Relaxed structures: Ca(001) on Nb-ended Nb2AlC(0001) (211 MAX structure)

The metal film is strained to fit the substrate, and the learned potential PET-MAD placed it. DFT then relaxed the substrate's upper half and the film's two nearest planes, with the rest of the film rigid.

The interface (26 Al, 26 C, 28 Ca and 52 Nb atoms), relaxed in r2SCAN+rVV10:
132
Lattice="4.6484 2.6838 0 -12.3958 16.1027 0 0 0 34.0547" pbc="T T F"
Al 0 1.789 5.5
Al 3.099 1.789 5.5
Al -1.549 4.473 5.5
Al 1.55 4.473 5.5
Al -3.099 7.157 5.5
Al 0 7.157 5.5
Al -4.648 9.841 5.5
Al -1.549 9.841 5.5
Al -9.297 12.524 5.5
Al -6.198 12.524 5.5
Al -3.099 12.524 5.5
Al -10.846 15.208 5.5
Al -7.747 15.208 5.5
Nb 1.552 0.896 7.708
Nb 0.003 3.58 7.708
Nb 3.102 3.58 7.708
Nb -4.646 6.263 7.708
Nb -1.547 6.263 7.708
Nb 1.552 6.263 7.708
Nb -6.195 8.947 7.708
Nb -3.096 8.947 7.708
Nb -7.745 11.631 7.708
Nb -4.646 11.631 7.708
Nb -9.294 14.315 7.708
Nb -6.195 14.315 7.708
Nb -7.745 16.998 7.708
C 0.001 0.001 8.96
C -1.548 2.684 8.96
C 1.551 2.684 8.96
C -3.098 5.368 8.96
C 0.001 5.368 8.96
C -4.647 8.052 8.96
C -1.548 8.052 8.96
C -6.197 10.736 8.96
C -3.098 10.736 8.96
C -7.746 13.419 8.96
C -4.647 13.419 8.96
C -9.296 16.103 8.96
C -6.197 16.103 8.96
Nb 0 1.789 10.206
Nb 3.099 1.789 10.206
Nb -1.55 4.473 10.206
Nb 1.549 4.473 10.206
Nb -3.099 7.157 10.206
Nb 0 7.157 10.206
Nb -4.648 9.841 10.206
Nb -1.549 9.841 10.206
Nb -9.297 12.524 10.206
Nb -6.198 12.524 10.206
Nb -3.099 12.524 10.206
Nb -10.846 15.208 10.206
Nb -7.747 15.208 10.206
Al 1.549 0.899 12.438
Al 0 3.575 12.439
Al 3.102 3.579 12.439
Al -4.646 6.263 12.441
Al -1.553 6.266 12.44
Al 1.546 6.262 12.44
Al -6.199 8.942 12.44
Al -3.097 8.941 12.44
Al -7.745 11.632 12.439
Al -4.651 11.631 12.438
Al -9.297 14.31 12.437
Al -6.194 14.311 12.438
Al -7.751 16.998 12.437
Nb 0.001 1.788 14.688
Nb 3.096 1.792 14.682
Nb -1.551 4.473 14.671
Nb 1.549 4.467 14.675
Nb -3.1 7.156 14.695
Nb -0.005 7.159 14.683
Nb -4.649 9.838 14.671
Nb -1.55 9.834 14.682
Nb -9.296 12.52 14.682
Nb -6.199 12.526 14.687
Nb -3.104 12.526 14.674
Nb -10.849 15.209 14.667
Nb -7.748 15.205 14.667
C -1.536 2.675 15.933
C 1.537 2.67 15.949
C 4.638 2.686 15.942
C -3.104 5.376 15.942
C 0.009 5.375 15.929
C -4.644 8.042 15.942
C -3.088 10.737 15.928
C -6.198 10.75 15.931
C -7.751 13.408 15.942
C -4.666 13.416 15.948
C -9.292 16.115 15.925
C -6.183 16.099 15.925
C -1.568 8.04 15.954
Nb 0.004 3.592 17.147
Nb 1.577 6.27 17.118
Nb -6.179 8.965 17.117
Nb -4.634 11.626 17.145
Nb -9.283 14.331 17.127
Nb -7.724 17 17.125
Nb 3.075 3.567 17.163
Nb -4.675 6.246 17.168
Nb -1.546 6.248 17.162
Nb -3.11 8.955 17.163
Nb -7.769 11.614 17.163
Nb -6.219 14.315 17.162
Nb -10.854 16.978 17.161
Ca -0.39 2.015 20
Ca 0.466 5.879 20.013
Ca -3.285 7.024 20.001
Ca -2.396 10.847 20.013
Ca -6.173 12.038 20.001
Ca -9.906 13.148 20.006
Ca -9.038 17.011 20.006
Ca 1.91 3.376 22.943
Ca -1.85 4.529 22.946
Ca -0.971 8.361 22.944
Ca -4.728 9.517 22.946
Ca -3.846 13.35 22.944
Ca -7.604 14.501 22.948
Ca -11.367 15.65 22.947
Ca -0.417 2.036 25.735
Ca 0.469 5.87 25.735
Ca -3.294 7.021 25.735
Ca -2.409 10.854 25.735
Ca -6.172 12.005 25.735
Ca -9.935 13.155 25.735
Ca -9.049 16.989 25.735
Ca 1.908 3.378 28.509
Ca -1.855 4.528 28.509
Ca -0.97 8.362 28.509
Ca -4.733 9.513 28.509
Ca -3.848 13.347 28.509
Ca -7.611 14.497 28.509
Ca -11.374 15.647 28.509

The substrate's slab alone (26 Al, 26 C and 52 Nb atoms), relaxed in r2SCAN+rVV10:
104
Lattice="4.6484 2.6838 0 -12.3958 16.1027 0 0 0 34.0547" pbc="T T F"
Al 0 1.789 5.5
Al 3.099 1.789 5.5
Al -1.549 4.473 5.5
Al 1.55 4.473 5.5
Al -3.099 7.157 5.5
Al 0 7.157 5.5
Al -4.648 9.841 5.5
Al -1.549 9.841 5.5
Al -9.297 12.524 5.5
Al -6.198 12.524 5.5
Al -3.099 12.524 5.5
Al -10.846 15.208 5.5
Al -7.747 15.208 5.5
Nb 1.552 0.896 7.708
Nb 0.003 3.58 7.708
Nb 3.102 3.58 7.708
Nb -4.646 6.263 7.708
Nb -1.547 6.263 7.708
Nb 1.552 6.263 7.708
Nb -6.195 8.947 7.708
Nb -3.096 8.947 7.708
Nb -7.745 11.631 7.708
Nb -4.646 11.631 7.708
Nb -9.294 14.315 7.708
Nb -6.195 14.315 7.708
Nb -7.745 16.998 7.708
C 0.001 0.001 8.96
C -1.548 2.684 8.96
C 1.551 2.684 8.96
C -3.098 5.368 8.96
C 0.001 5.368 8.96
C -4.647 8.052 8.96
C -1.548 8.052 8.96
C -6.197 10.736 8.96
C -3.098 10.736 8.96
C -7.746 13.419 8.96
C -4.647 13.419 8.96
C -9.296 16.103 8.96
C -6.197 16.103 8.96
Nb 0 1.789 10.206
Nb 3.099 1.789 10.206
Nb -1.55 4.473 10.206
Nb 1.549 4.473 10.206
Nb -3.099 7.157 10.206
Nb 0 7.157 10.206
Nb -4.648 9.841 10.206
Nb -1.549 9.841 10.206
Nb -9.297 12.524 10.206
Nb -6.198 12.524 10.206
Nb -3.099 12.524 10.206
Nb -10.846 15.208 10.206
Nb -7.747 15.208 10.206
Al 1.549 0.895 12.439
Al 0 3.578 12.439
Al 3.099 3.578 12.439
Al -4.648 6.262 12.439
Al -1.55 6.262 12.439
Al 1.549 6.262 12.439
Al -6.198 8.946 12.439
Al -3.099 8.946 12.439
Al -7.747 11.63 12.439
Al -4.648 11.63 12.439
Al -9.297 14.313 12.439
Al -6.198 14.314 12.439
Al -7.747 16.997 12.439
Nb 0 1.787 14.69
Nb 3.099 1.787 14.69
Nb -1.549 4.471 14.69
Nb 1.55 4.471 14.69
Nb -3.099 7.155 14.69
Nb 0 7.155 14.69
Nb -4.648 9.839 14.69
Nb -1.549 9.839 14.69
Nb -9.296 12.523 14.69
Nb -6.197 12.523 14.69
Nb -3.099 12.523 14.69
Nb -10.846 15.206 14.69
Nb -7.747 15.206 14.69
C 0.001 -0.002 15.952
C -1.549 2.682 15.952
C 1.551 2.682 15.952
C -3.098 5.366 15.952
C 0.001 5.366 15.952
C -4.647 8.05 15.952
C -1.549 8.05 15.952
C -6.197 10.733 15.952
C -3.098 10.733 15.952
C -7.746 13.417 15.952
C -4.647 13.417 15.952
C -9.296 16.101 15.952
C -6.197 16.101 15.952
Nb 0.001 3.577 17.129
Nb 3.1 3.577 17.129
Nb -4.647 6.26 17.129
Nb -1.548 6.26 17.129
Nb 1.551 6.26 17.129
Nb -6.196 8.944 17.129
Nb -3.098 8.944 17.129
Nb -7.746 11.628 17.129
Nb -4.647 11.628 17.129
Nb -9.296 14.312 17.129
Nb -6.197 14.312 17.129
Nb -10.845 16.996 17.129
Nb -7.746 16.996 17.129

The strained film alone (28 Ca atoms), relaxed in r2SCAN+rVV10:
28
Lattice="4.6484 2.6838 0 -12.3958 16.1027 0 0 0 34.0547" pbc="T T F"
Ca 3.305 4.185 19.408
Ca -0.458 5.336 19.408
Ca -4.221 6.486 19.408
Ca -3.336 10.32 19.408
Ca -7.099 11.47 19.408
Ca -6.213 15.304 19.408
Ca -9.976 16.454 19.408
Ca 0.98 2.846 22.124
Ca -2.783 3.996 22.124
Ca -1.898 7.83 22.124
Ca -5.661 8.98 22.124
Ca -4.776 12.814 22.124
Ca -8.539 13.964 22.124
Ca -7.653 17.798 22.124
Ca 3.306 4.188 24.926
Ca -0.457 5.338 24.926
Ca -4.22 6.488 24.926
Ca -3.334 10.322 24.926
Ca -7.097 11.472 24.926
Ca -6.212 15.306 24.926
Ca -9.975 16.456 24.926
Ca 0.982 2.846 27.7
Ca -2.781 3.996 27.7
Ca -1.895 7.83 27.7
Ca -5.658 8.98 27.7
Ca -4.773 12.814 27.7
Ca -8.536 13.964 27.7
Ca -7.651 17.798 27.7
